Relaxed structures: F-43m ZnSe(111)B on P-3m1 Pr2O2Se(0001)

4 cells of ZnSe(111)B on 4 of Pr2O2Se(0001), with [1-10] along [11-20]; the film is strained by +0.9% and +0.9% in the plane and −0.5% along its normal. The learned potential PET-MAD placed the film on the substrate, for up to three pairs of terminations. DFT then relaxed up to 6 Å on each side of the interface, with the rest of the substrate held and the rest of the film rigid, and the same atoms of each slab alone.

The interface (24 O, 24 Pr, 40 Se and 28 Zn atoms), relaxed in r2SCAN+rVV10:
116
Lattice="8.0568 0 0 -4.0284 6.9774 0 0 0 56" pbc="T T F"
O -0.002 2.324 6.989
O 4.027 2.324 6.989
O -2.016 5.813 6.989
O 2.012 5.813 6.989
Pr 2.011 1.163 7.551
Pr 6.04 1.163 7.551
Pr -0.003 4.651 7.551
Pr 4.026 4.651 7.551
Se -0.001 0.003 9.645
Se 4.027 0.003 9.645
Se -2.015 3.492 9.645
Se 2.013 3.492 9.645
Pr 0 2.326 11.736
Pr 4.028 2.326 11.736
Pr -2.014 5.814 11.736
Pr 2.014 5.814 11.736
O 2.014 1.163 12.351
O 6.043 1.163 12.351
O 0 4.652 12.351
O 4.028 4.652 12.351
O 0 2.326 14.128
O 4.028 2.326 14.128
O -2.014 5.814 14.128
O 2.014 5.814 14.128
Pr 2.014 1.163 14.742
Pr 6.043 1.163 14.742
Pr 0 4.652 14.742
Pr 4.028 4.652 14.742
Se 0 0 16.78
Se 4.028 0 16.78
Se -2.014 3.489 16.78
Se 2.014 3.489 16.78
Pr 0 2.326 18.818
Pr 4.028 2.326 18.818
Pr -2.014 5.814 18.818
Pr 2.014 5.814 18.818
O 2.014 1.163 19.432
O 6.043 1.163 19.432
O 0 4.652 19.432
O 4.028 4.652 19.432
O 0 2.326 21.209
O 4.028 2.326 21.209
O -2.014 5.814 21.209
O 2.014 5.814 21.209
Pr 2.008 1.167 21.827
Pr 6.047 1.167 21.827
Pr -0.001 4.646 21.827
Pr 4.027 4.652 21.836
Se 4.03 0 23.843
Se 2.019 3.49 23.873
Se 6.04 3.491 23.874
Se 4.03 6.973 23.873
Pr 4.032 2.247 25.898
Pr -1.943 5.852 25.897
Pr 1.95 5.852 25.895
Pr 0.003 2.325 25.97
O 2.043 1.147 26.421
O 6.019 1.147 26.422
O 0.003 4.682 26.421
O 4.032 4.651 26.528
Zn 4.028 4.654 28.389
Se -0.001 2.329 29.21
Se 4.029 2.352 29.302
Se -2.035 5.806 29.301
Se 2.035 5.805 29.3
Zn 4.034 0 30.116
Zn 0.005 0.118 30.177
Zn -1.913 3.434 30.178
Zn 1.917 3.43 30.177
Se -0.005 0.009 32.609
Se 4.023 0.007 32.553
Se -2.017 3.494 32.609
Se 2.007 3.494 32.609
Zn 2.01 1.169 33.383
Zn 6.038 1.169 33.383
Zn -0.004 4.657 33.383
Zn 4.024 4.657 33.383
Se 2.01 1.169 35.83
Se 6.039 1.169 35.83
Se -0.004 4.658 35.83
Se 4.025 4.658 35.83
Zn -0.004 2.332 36.626
Zn 4.024 2.332 36.626
Zn -2.018 5.82 36.626
Zn 2.01 5.82 36.626
Se -0.004 2.332 39.072
Se 4.025 2.332 39.072
Se -2.018 5.821 39.072
Se 2.01 5.821 39.072
Zn 4.024 0.006 39.867
Zn 8.053 0.006 39.867
Zn 2.01 3.494 39.867
Zn 6.038 3.494 39.867
Se -0.004 0.006 42.314
Se 4.025 0.006 42.314
Se -2.018 3.495 42.314
Se 2.01 3.495 42.314
Zn 2.01 1.169 43.11
Zn 6.038 1.169 43.11
Zn -0.004 4.657 43.11
Zn 4.024 4.657 43.11
Se 2.003 1.169 45.552
Se 6.038 1.169 45.552
Se -0.007 4.659 45.566
Se 4.02 4.665 45.552
Zn 4.021 2.335 46.309
Zn -0.007 2.323 46.391
Zn -2.03 5.828 46.392
Zn 2.016 5.829 46.39
Se -0.015 2.155 48.841
Se 4.014 2.337 48.8
Se -2.188 5.917 48.841
Se 2.157 5.916 48.84
Zn -1.887 3.583 48.905
Zn 1.858 3.58 48.904
Zn -0.016 6.826 48.907

The strained slab of F-43m ZnSe(111)B alone (28 Se and 28 Zn atoms), relaxed in r2SCAN+rVV10:
56
Lattice="8.0568 0 0 -4.0284 6.9774 0 0 0 33.6" pbc="T T F"
Zn 4.046 4.647 6.629
Se 0.01 2.329 7.25
Se 4.038 2.382 7.377
Se -2.055 5.79 7.375
Se 2.079 5.785 7.366
Zn 0.021 6.971 8.121
Zn 0.014 0.166 8.286
Zn -1.86 3.408 8.288
Zn 1.886 3.404 8.287
Se 4.037 0.002 10.58
Se 0.008 0.003 10.711
Se -2.004 3.489 10.712
Se 2.021 3.49 10.711
Zn 2.024 1.164 11.466
Zn 6.052 1.164 11.466
Zn 0.01 4.652 11.466
Zn 4.038 4.652 11.466
Se 2.025 1.164 13.913
Se 6.053 1.164 13.913
Se 0.01 4.653 13.913
Se 4.039 4.653 13.913
Zn 0.01 2.327 14.709
Zn 4.038 2.327 14.709
Zn -2.004 5.815 14.709
Zn 2.024 5.815 14.709
Se 0.01 2.327 17.155
Se 4.039 2.327 17.155
Se -2.004 5.816 17.155
Se 2.025 5.816 17.155
Zn 0.01 0.001 17.951
Zn 4.038 0.001 17.951
Zn -2.004 3.49 17.951
Zn 2.024 3.49 17.951
Se 0.01 0.001 20.397
Se 4.039 0.001 20.397
Se -2.004 3.49 20.397
Se 2.024 3.49 20.397
Zn 2.024 1.164 21.193
Zn 6.052 1.164 21.193
Zn 0.01 4.652 21.193
Zn 4.038 4.652 21.193
Se 2.017 1.164 23.635
Se 6.052 1.164 23.635
Se 0.007 4.654 23.649
Se 4.035 4.66 23.635
Zn 4.035 2.33 24.392
Zn 0.007 2.319 24.474
Zn -2.016 5.824 24.475
Zn 2.03 5.824 24.473
Se -0.001 2.15 26.924
Se 4.028 2.332 26.883
Se -2.174 5.912 26.924
Se 2.171 5.911 26.923
Zn -1.873 3.578 26.988
Zn 1.872 3.575 26.987
Zn -0.002 6.821 26.99

The interface (24 O, 24 Pr, 40 Se and 28 Zn atoms), relaxed in r2SCAN+rVV10:
116
Lattice="8.0568 0 0 -4.0284 6.9774 0 0 0 60.48" pbc="T T F"
O -0.002 2.324 7.528
O 4.027 2.324 7.528
O -2.016 5.813 7.528
O 2.012 5.813 7.528
Pr 2.011 1.163 8.09
Pr 6.04 1.163 8.09
Pr -0.003 4.651 8.09
Pr 4.026 4.651 8.09
Se -0.001 0.003 10.184
Se 4.027 0.003 10.184
Se -2.015 3.492 10.184
Se 2.013 3.492 10.184
Pr 0 2.326 12.275
Pr 4.028 2.326 12.275
Pr -2.014 5.814 12.275
Pr 2.014 5.814 12.275
O 2.014 1.163 12.889
O 6.043 1.163 12.889
O 0 4.652 12.889
O 4.028 4.652 12.889
O 0 2.326 14.666
O 4.028 2.326 14.666
O -2.014 5.814 14.666
O 2.014 5.814 14.666
Pr 2.014 1.163 15.28
Pr 6.043 1.163 15.28
Pr 0 4.652 15.28
Pr 4.028 4.652 15.28
Se 0 0 17.319
Se 4.028 0 17.319
Se -2.014 3.489 17.319
Se 2.014 3.489 17.319
Pr 0 2.326 19.357
Pr 4.028 2.326 19.357
Pr -2.014 5.814 19.357
Pr 2.014 5.814 19.357
O 2.014 1.163 19.971
O 6.043 1.163 19.971
O 0 4.652 19.971
O 4.028 4.652 19.971
O 0 2.326 21.748
O 4.028 2.326 21.748
O -2.014 5.814 21.748
O 2.014 5.814 21.748
Pr 2.014 1.165 22.368
Pr 6.042 1.165 22.372
Pr -0.001 4.653 22.372
Pr 4.028 4.653 22.372
Se 0.011 0.01 24.414
Se 4.023 0.01 24.414
Se -2.012 3.493 24.431
Se 2.017 3.483 24.414
Pr 2.021 5.823 26.422
Pr 0.007 2.333 26.493
Pr 4.035 2.334 26.493
Pr -2.007 5.824 26.491
O 6.049 1.143 27.068
O 2.021 1.173 27.062
O 0.029 4.675 27.063
O 4.011 4.675 27.066
Se 0.085 2.344 29.801
Se 3.997 2.346 29.8
Se -1.992 5.935 29.795
Zn 2.041 1.216 30.743
Zn 6.068 1.699 30.742
Zn -0.398 4.463 30.739
Zn 4.476 4.462 30.744
Se 6.077 1.205 33.14
Se 0.051 4.72 33.133
Se 4.047 4.72 33.139
Se 2.05 1.222 33.189
Zn 0.048 0.069 33.943
Zn 4.049 0.068 33.944
Zn 2.046 3.533 33.943
Zn -1.98 3.551 33.953
Se 0.04 0.057 36.393
Se 4.068 0.057 36.393
Se -1.974 3.546 36.393
Se 2.054 3.546 36.393
Zn 0.04 2.382 37.188
Zn 4.069 2.382 37.188
Zn -1.974 5.871 37.188
Zn 2.054 5.871 37.188
Se 0.04 2.383 39.635
Se 4.068 2.383 39.635
Se -1.974 5.872 39.635
Se 2.054 5.872 39.635
Zn 2.054 1.219 40.431
Zn 6.083 1.219 40.431
Zn 0.04 4.708 40.431
Zn 4.069 4.708 40.431
Se 2.054 1.22 42.877
Se 6.083 1.22 42.877
Se 0.04 4.709 42.877
Se 4.068 4.709 42.877
Zn 0.04 0.056 43.673
Zn 4.069 0.056 43.673
Zn -1.974 3.545 43.673
Zn 2.054 3.545 43.673
Se 0.04 0.057 46.119
Se 4.068 0.057 46.119
Se -1.974 3.546 46.119
Se 2.054 3.546 46.119
Zn 0.039 2.39 46.872
Zn 4.072 2.386 46.866
Zn -1.969 5.869 46.877
Zn 2.044 5.867 46.912
Se 0.051 2.509 49.339
Se 4.075 2.389 49.407
Se -1.863 5.83 49.352
Se 1.958 5.819 49.451
Zn 1.979 1.186 49.561
Zn 6.171 1.203 49.661
Zn 4.095 4.797 49.656
Zn 0.045 4.72 50.759
Se -0.566 4.301 52.85

The strained slab of F-43m ZnSe(111)B alone (28 Se and 28 Zn atoms), relaxed in r2SCAN+rVV10:
56
Lattice="8.0568 0 0 -4.0284 6.9774 0 0 0 38.4" pbc="T T F"
Se 0.089 2.382 7.654
Se 4.029 2.384 7.654
Se -1.972 5.947 7.654
Zn 2.058 1.246 8.62
Zn 6.087 1.77 8.666
Zn -0.411 4.472 8.665
Zn 4.528 4.471 8.668
Se 6.091 1.221 11.043
Se 0.064 4.737 11.043
Se 4.061 4.737 11.046
Se 2.062 1.24 11.072
Zn 0.066 0.089 11.838
Zn 4.056 0.088 11.838
Zn 2.06 3.544 11.838
Zn -1.967 3.566 11.853
Se 0.052 0.068 14.29
Se 4.081 0.068 14.29
Se -1.962 3.557 14.29
Se 2.067 3.557 14.29
Zn 0.052 2.393 15.085
Zn 4.081 2.393 15.085
Zn -1.962 5.882 15.085
Zn 2.067 5.882 15.085
Se 0.052 2.394 17.532
Se 4.081 2.394 17.532
Se -1.962 5.883 17.532
Se 2.066 5.883 17.532
Zn 2.067 1.231 18.328
Zn 6.095 1.231 18.328
Zn 0.052 4.719 18.328
Zn 4.081 4.719 18.328
Se 2.067 1.231 20.774
Se 6.095 1.231 20.774
Se 0.052 4.72 20.774
Se 4.081 4.72 20.774
Zn 0.052 0.068 21.57
Zn 4.081 0.068 21.57
Zn -1.962 3.556 21.57
Zn 2.067 3.556 21.57
Se 0.052 0.068 24.016
Se 4.081 0.068 24.016
Se -1.962 3.557 24.016
Se 2.067 3.557 24.016
Zn 0.051 2.401 24.769
Zn 4.084 2.397 24.763
Zn -1.957 5.88 24.774
Zn 2.056 5.878 24.808
Se 0.064 2.52 27.236
Se -1.851 5.841 27.249
Se 4.087 2.4 27.304
Se 1.971 5.83 27.348
Zn 1.992 1.198 27.458
Zn 6.184 1.214 27.558
Zn 4.108 4.809 27.553
Zn 0.058 4.731 28.656
Se -0.553 4.312 30.747
